Relaxed structures: Pm-3m ThRh3(111) on Pnma Ca2Ge(100)

3 cells of ThRh3(111) on 2 of Ca2Ge(100), with [11-2] along [010]; the film is strained by +3.6% and −3.8% in the plane and +0.3% along its normal. The learned potential PET-MAD placed the film on the substrate, for up to three pairs of terminations. DFT then relaxed up to 6 Å on each side of the interface, with the rest of the substrate held and the rest of the film rigid, and the same atoms of each slab alone.

The interface (48 Ca, 24 Ge, 45 Rh and 15 Th atoms), relaxed in r2SCAN+rVV10:
132
Lattice="-9.6456 0 0 -4.8228 -8.9986 0 0 0 48" pbc="T T F"
Ca -8.441 -1.685 7.24
Ca -3.619 -1.685 7.24
Ca -8.445 -5.35 7.713
Ca -3.622 -5.35 7.713
Ge -10.854 -3.438 8.335
Ge -6.031 -3.438 8.335
Ge -13.263 -8.035 8.807
Ge -8.44 -8.035 8.807
Ca -6.028 -0.519 9.433
Ca -1.205 -0.519 9.433
Ca -10.848 -6.098 10.32
Ca -6.025 -6.098 10.32
Ca -8.438 -2.876 10.686
Ca -3.615 -2.876 10.686
Ca -13.263 -8.309 11.774
Ca -8.441 -8.309 11.774
Ge -6.029 -0.927 12.427
Ge -1.206 -0.927 12.427
Ge -8.44 -5.427 12.48
Ge -3.617 -5.427 12.48
Ca -10.851 -3.813 13.182
Ca -6.028 -3.813 13.182
Ca -10.851 -7.394 14.217
Ca -6.029 -7.394 14.217
Ca -8.44 -1.605 14.498
Ca -3.617 -1.605 14.498
Ca -8.44 -5.186 15.532
Ca -3.617 -5.186 15.532
Ge -10.851 -3.572 16.235
Ge -6.029 -3.572 16.235
Ge -13.263 -8.071 16.288
Ge -8.44 -8.071 16.288
Ca -6.029 -0.687 16.99
Ca -1.206 -0.687 16.99
Ca -10.851 -6.104 18.025
Ca -6.029 -6.104 18.025
Ca -8.44 -2.895 18.306
Ca -3.617 -2.895 18.306
Ca -13.263 -8.312 19.34
Ca -8.44 -8.312 19.34
Ge -6.029 -0.927 20.042
Ge -1.206 -0.927 20.042
Ge -8.44 -5.427 20.096
Ge -3.617 -5.427 20.096
Ca -10.851 -3.813 20.798
Ca -6.028 -3.813 20.798
Ca -10.851 -7.394 21.832
Ca -6.029 -7.394 21.832
Ca -8.44 -1.605 22.113
Ca -3.617 -1.605 22.113
Ca -8.44 -5.186 23.148
Ca -3.617 -5.186 23.148
Ge -8.438 -8.117 23.893
Ge -10.851 -3.572 23.85
Ge -6.029 -3.572 23.85
Ge -13.259 -8.083 24.06
Ca -6.01 -0.676 24.608
Ca -1.225 -0.674 24.639
Ca -10.985 -6.083 25.597
Ca -5.895 -6.097 25.596
Ca -3.623 -3.098 25.717
Ca -8.436 -3.063 25.9
Ge -8.438 -5.66 26.957
Ca -8.465 -8.616 27.405
Ca -13.227 -8.282 27.543
Ge -3.623 -5.312 27.713
Ca -5.353 -2.992 28.925
Ca -1.857 -3.006 28.902
Ca -10.322 -6.122 29.091
Ca -6.532 -6.136 29.081
Ge -0.888 -0.129 29.414
Ge -6.319 -0.086 29.501
Rh -8.43 -0.058 30.784
Th -3.621 -6.024 31.228
Th -8.436 -3.121 31.268
Rh -3.621 -3.047 31.331
Rh -6.031 -1.66 31.348
Rh -5.965 -7.67 31.388
Rh -10.86 -7.519 31.417
Rh -8.456 -6.125 31.395
Rh -10.84 -4.554 31.38
Rh -6.014 -4.507 31.386
Rh -1.136 -1.554 31.358
Th -3.612 -0.105 31.363
Rh -9.264 -7.623 33.712
Rh -4.441 -7.592 33.66
Rh -11.692 -6.124 33.711
Th -6.855 -6.079 33.691
Rh -9.242 -4.582 33.7
Rh -4.418 -4.604 33.708
Rh -6.863 -3.059 33.712
Th -2.042 -3.114 33.697
Rh -9.275 -1.604 33.67
Rh -4.451 -1.577 33.694
Th -6.902 -0.101 33.659
Rh -2.019 -0.102 33.712
Rh -12.452 -7.592 36.048
Rh -7.631 -7.592 36.048
Th -10.041 -6.092 36.048
Rh -5.217 -6.093 36.047
Rh -7.629 -4.592 36.048
Rh -2.808 -4.592 36.048
Rh -10.04 -3.093 36.047
Th -5.218 -3.093 36.048
Rh -7.631 -1.593 36.048
Rh -2.806 -1.593 36.048
Rh -5.217 -0.094 36.047
Th -0.395 -0.093 36.048
Rh -10.852 -7.632 38.387
Rh -6.027 -7.559 38.391
Rh -8.424 -6.096 38.394
Th -3.601 -6.095 38.395
Rh -10.85 -4.559 38.391
Rh -6.029 -4.633 38.387
Th -8.424 -3.096 38.395
Rh -3.601 -3.096 38.394
Rh -6.027 -1.559 38.391
Rh -1.206 -1.633 38.387
Rh -8.424 -0.096 38.394
Th -3.601 -0.096 38.395
Rh -11.527 -6.097 40.617
Rh -6.705 -3.097 40.617
Rh -1.882 -0.098 40.617
Rh -9.196 -7.588 40.67
Rh -4.377 -7.616 40.67
Rh -9.2 -4.616 40.67
Rh -4.373 -4.589 40.67
Rh -9.196 -1.589 40.67
Rh -4.377 -1.617 40.67
Th -6.795 -6.097 40.836
Th -1.972 -3.097 40.836
Th -6.795 -0.098 40.836

The strained slab of Pm-3m ThRh3(111) alone (45 Rh and 15 Th atoms), relaxed in r2SCAN+rVV10:
60
Lattice="-9.6456 0 0 -4.8228 -8.9986 0 0 0 23.04" pbc="T T F"
Th -3.647 -6.131 6.751
Th -8.47 -3.132 6.751
Th -3.647 -0.132 6.75
Rh -10.89 -7.614 6.908
Rh -6.074 -7.63 6.896
Rh -8.545 -6.137 6.946
Rh -10.899 -4.632 6.896
Rh -6.069 -4.613 6.909
Rh -3.722 -3.139 6.946
Rh -6.076 -1.633 6.896
Rh -1.248 -1.61 6.908
Rh -8.545 -0.139 6.946
Rh -9.236 -7.673 9.18
Rh -4.425 -7.595 9.173
Rh -11.671 -6.129 9.168
Th -6.849 -6.129 9.169
Rh -4.412 -4.674 9.18
Rh -9.248 -4.595 9.173
Rh -6.848 -3.13 9.169
Th -2.026 -3.129 9.169
Rh -9.236 -1.674 9.179
Rh -4.425 -1.595 9.172
Th -6.849 -0.13 9.169
Rh -2.026 -0.13 9.169
Rh -12.452 -7.629 11.524
Rh -7.631 -7.629 11.524
Th -10.041 -6.129 11.524
Rh -5.217 -6.13 11.523
Rh -7.629 -4.629 11.524
Rh -2.808 -4.629 11.524
Rh -10.04 -3.13 11.523
Th -5.218 -3.129 11.524
Rh -7.631 -1.63 11.524
Rh -2.807 -1.63 11.524
Rh -5.217 -0.13 11.523
Th -0.396 -0.13 11.524
Rh -10.852 -7.669 13.863
Rh -6.028 -7.595 13.868
Rh -8.424 -6.132 13.87
Th -3.602 -6.132 13.871
Rh -6.029 -4.67 13.863
Rh -10.85 -4.596 13.868
Th -8.424 -3.132 13.871
Rh -3.601 -3.133 13.87
Rh -1.206 -1.67 13.863
Rh -6.028 -1.596 13.868
Rh -8.424 -0.133 13.87
Th -3.601 -0.133 13.871
Rh -4.377 -7.653 16.146
Rh -9.196 -7.625 16.146
Rh -11.528 -6.133 16.094
Rh -9.2 -4.653 16.146
Rh -4.373 -4.626 16.146
Rh -6.705 -3.134 16.094
Rh -4.377 -1.654 16.146
Rh -9.196 -1.626 16.146
Rh -1.882 -0.134 16.094
Th -6.795 -6.133 16.312
Th -1.973 -3.134 16.312
Th -6.795 -0.134 16.312
